Relaxed structures from a DFT study of Ruddlesden-Popper Sr3Ti2O7 with 1 La for Sr and 1 Al for Ti in 2 formula units; lowest arrangement found, stress-free

They can include metastable forms, forms that only their symmetry keeps from distorting, and reference structures, such as a clean host or a free molecule. Many lattices were held, and may come from another functional. Learned potentials proposed many of the starting structures, and made any amorphous part.

A crystal, started in the Ruddlesden–Popper n = 2 structure (AlLaSr5Ti3O14), loosely relaxed in PBEsol with the lattice free:
{"group": "C2", "cell": {"a": 5.433, "b": 20.295, "c": 5.434, "beta": 90.04}, "sites": [["Al", "2a", 0, 0.5953, 0], ["La", "2a", 0, 0.0022, 0], ["O", "2a", 0, 0.3045, 0], ["O", "2a", 0, 0.4978, 0], ["O", "2a", 0, 0.6893, 0], ["O", "2b", 0, 0.1908, 0.5], ["O", "2b", 0, 0.8035, 0.5], ["O", "2b", 0, 0.9963, 0.5], ["O", "4c", 0.2161, 0.9036, 0.2166], ["O", "4c", 0.2219, 0.4023, 0.2786], ["O", "4c", 0.2443, 0.0904, 0.76], ["O", "4c", 0.2469, 0.5908, 0.7508], ["Sr", "2a", 0, 0.1811, 0], ["Sr", "2a", 0, 0.8089, 0], ["Sr", "2b", 0, 0.3113, 0.5], ["Sr", "2b", 0, 0.5007, 0.5], ["Sr", "2b", 0, 0.6795, 0.5], ["Ti", "2a", 0, 0.4014, 0], ["Ti", "2b", 0, 0.0961, 0.5], ["Ti", "2b", 0, 0.8994, 0.5]]}

A crystal, started in the Ruddlesden–Popper n = 2 structure (AlLaSr5Ti3O14), loosely relaxed in PBEsol with the lattice free:
{"group": "Amm2", "cell": {"a": 5.448, "b": 5.458, "c": 20.129}, "sites": [["Al", "2b", 0.5, 0, 0.3995], ["La", "2a", 0, 0, 0.3149], ["O", "2a", 0, 0, 0.1957], ["O", "2a", 0, 0, 0.8009], ["O", "2a", 0, 0, 0.9966], ["O", "2b", 0.5, 0, 0.3024], ["O", "2b", 0.5, 0, 0.4952], ["O", "2b", 0.5, 0, 0.6896], ["O", "8f", 0.2486, 0.2485, 0.093], ["O", "8f", 0.2487, 0.2448, 0.3986], ["Sr", "2a", 0, 0, 0.4955], ["Sr", "2a", 0, 0, 0.6802], ["Sr", "2b", 0.5, 0, 0.1818], ["Sr", "2b", 0.5, 0, 0.8123], ["Sr", "2b", 0.5, 0, 0.9945], ["Ti", "2a", 0, 0, 0.0934], ["Ti", "2a", 0, 0, 0.8999], ["Ti", "2b", 0.5, 0, 0.5921]]}

A crystal, started in the Ruddlesden–Popper n = 2 structure (AlLaSr5Ti3O14), loosely relaxed in PBEsol with the lattice free:
{"group": "Amm2", "cell": {"a": 5.45, "b": 5.448, "c": 20.183}, "sites": [["Al", "2b", 0.5, 0, 0.9019], ["La", "2b", 0.5, 0, 0.4953], ["O", "2a", 0, 0, 0.3059], ["O", "2a", 0, 0, 0.5009], ["O", "2a", 0, 0, 0.6944], ["O", "2b", 0.5, 0, 0.1932], ["O", "2b", 0.5, 0, 0.8076], ["O", "2b", 0.5, 0, 0.9993], ["O", "8f", 0.2522, 0.2473, 0.5948], ["O", "8f", 0.2555, 0.2483, 0.4068], ["Sr", "2a", 0, 0, 0.1846], ["Sr", "2a", 0, 0, 0.8177], ["Sr", "2a", 0, 0, 0.9972], ["Sr", "2b", 0.5, 0, 0.316], ["Sr", "2b", 0.5, 0, 0.6875], ["Ti", "2a", 0, 0, 0.4011], ["Ti", "2a", 0, 0, 0.5982], ["Ti", "2b", 0.5, 0, 0.0961]]}

A crystal, started in the Ruddlesden–Popper n = 2 structure (AlLaSr5Ti3O14), loosely relaxed in PBEsol with the lattice free:
{"group": "Pm", "cell": {"a": 5.451, "b": 5.444, "c": 10.469, "beta": 104.98}, "sites": [["Al", "1b", 0.9032, 0.5, 0.8037], ["La", "1b", 0.7027, 0.5, 0.3734], ["O", "1a", 0.3152, 0, 0.6123], ["O", "1a", 0.4887, 0, 0.0054], ["O", "1a", 0.7106, 0, 0.3932], ["O", "1b", 0.0135, 0.5, 0.0018], ["O", "1b", 0.1644, 0.5, 0.3934], ["O", "1b", 0.7964, 0.5, 0.6049], ["O", "2c", 0.151, 0.253, 0.806], ["O", "2c", 0.3581, 0.2548, 0.2068], ["O", "2c", 0.6602, 0.2527, 0.8123], ["O", "2c", 0.8459, 0.2517, 0.1929], ["Sr", "1a", 0.184, 0, 0.371], ["Sr", "1a", 0.8177, 0, 0.636], ["Sr", "1a", 0.993, 0, 0.9871], ["Sr", "1b", 0.3207, 0.5, 0.6359], ["Sr", "1b", 0.4961, 0.5, 0.988], ["Ti", "1a", 0.3992, 0, 0.7991], ["Ti", "1a", 0.5964, 0, 0.19], ["Ti", "1b", 0.0967, 0.5, 0.186]]}

A crystal, started in the Ruddlesden–Popper n = 2 structure (AlLaSr5Ti3O14), relaxed in PBEsol with the lattice free:
{"group": "Pm", "cell": {"a": 5.448, "b": 5.453, "c": 10.437, "beta": 105.08}, "sites": [["Al", "1b", 0.5994, 0.5, 0.1963], ["La", "1b", 0.1906, 0.5, 0.3656], ["O", "1a", 0.2022, 0, 0.3909], ["O", "1a", 0.8122, 0, 0.6121], ["O", "1a", 0.9934, 0, 0.0005], ["O", "1b", 0.2965, 0.5, 0.6006], ["O", "1b", 0.5085, 0.5, 0.0027], ["O", "1b", 0.6799, 0.5, 0.3888], ["O", "2c", 0.1564, 0.2505, 0.8094], ["O", "2c", 0.347, 0.2548, 0.1926], ["O", "2c", 0.6527, 0.2507, 0.805], ["O", "2c", 0.8508, 0.2562, 0.1986], ["Sr", "1a", 0.316, 0, 0.6322], ["Sr", "1a", 0.5028, 0, 0.0051], ["Sr", "1a", 0.6832, 0, 0.3667], ["Sr", "1b", 0.0024, 0.5, 0.0032], ["Sr", "1b", 0.817, 0.5, 0.6296], ["Ti", "1a", 0.0963, 0, 0.1917], ["Ti", "1a", 0.9014, 0, 0.8017], ["Ti", "1b", 0.409, 0.5, 0.8153]]}

A crystal, started in the Ruddlesden–Popper n = 2 structure (AlLaSr5Ti3O14), relaxed in r2SCAN+rVV10 with the lattice free:
{"group": "Amm2", "cell": {"a": 5.458, "b": 5.45, "c": 20.232}, "sites": [["Al", "2a", 0, 0, 0.5971], ["La", "2a", 0, 0, 0.1822], ["O", "2a", 0, 0, 0.3001], ["O", "2a", 0, 0, 0.5007], ["O", "2a", 0, 0, 0.6931], ["O", "2b", 0.5, 0, 0.1944], ["O", "2b", 0.5, 0, 0.8057], ["O", "2b", 0.5, 0, 0.9996], ["O", "8f", 0.2443, 0.2498, 0.5967], ["O", "8f", 0.2494, 0.2493, 0.4032], ["Sr", "2a", 0, 0, 0.0009], ["Sr", "2a", 0, 0, 0.814], ["Sr", "2b", 0.5, 0, 0.3153], ["Sr", "2b", 0.5, 0, 0.502], ["Sr", "2b", 0.5, 0, 0.6826], ["Ti", "2a", 0, 0, 0.4073], ["Ti", "2b", 0.5, 0, 0.0947], ["Ti", "2b", 0.5, 0, 0.9004]]}

A crystal, started in the Ruddlesden–Popper n = 2 structure (AlLaSr5Ti3O14), relaxed in LDA with the lattice free:
{"group": "Pm", "cell": {"a": 5.396, "b": 5.404, "c": 10.344, "beta": 105.11}, "sites": [["Al", "1b", 0.5986, 0.5, 0.1958], ["La", "1b", 0.1841, 0.5, 0.3658], ["O", "1a", 0.0002, 0, 0.0002], ["O", "1a", 0.1969, 0, 0.3913], ["O", "1a", 0.8068, 0, 0.6113], ["O", "1b", 0.3014, 0.5, 0.602], ["O", "1b", 0.5028, 0.5, 0.003], ["O", "1b", 0.694, 0.5, 0.389], ["O", "2c", 0.1551, 0.2505, 0.8075], ["O", "2c", 0.3481, 0.2555, 0.1952], ["O", "2c", 0.6537, 0.2505, 0.8071], ["O", "2c", 0.8488, 0.2556, 0.1956], ["Sr", "1a", 0.3169, 0, 0.6325], ["Sr", "1a", 0.5032, 0, 0.005], ["Sr", "1a", 0.6839, 0, 0.3666], ["Sr", "1b", 0.0022, 0.5, 0.0029], ["Sr", "1b", 0.8157, 0.5, 0.6298], ["Ti", "1a", 0.0965, 0, 0.1915], ["Ti", "1a", 0.9016, 0, 0.8018], ["Ti", "1b", 0.4082, 0.5, 0.8148]]}
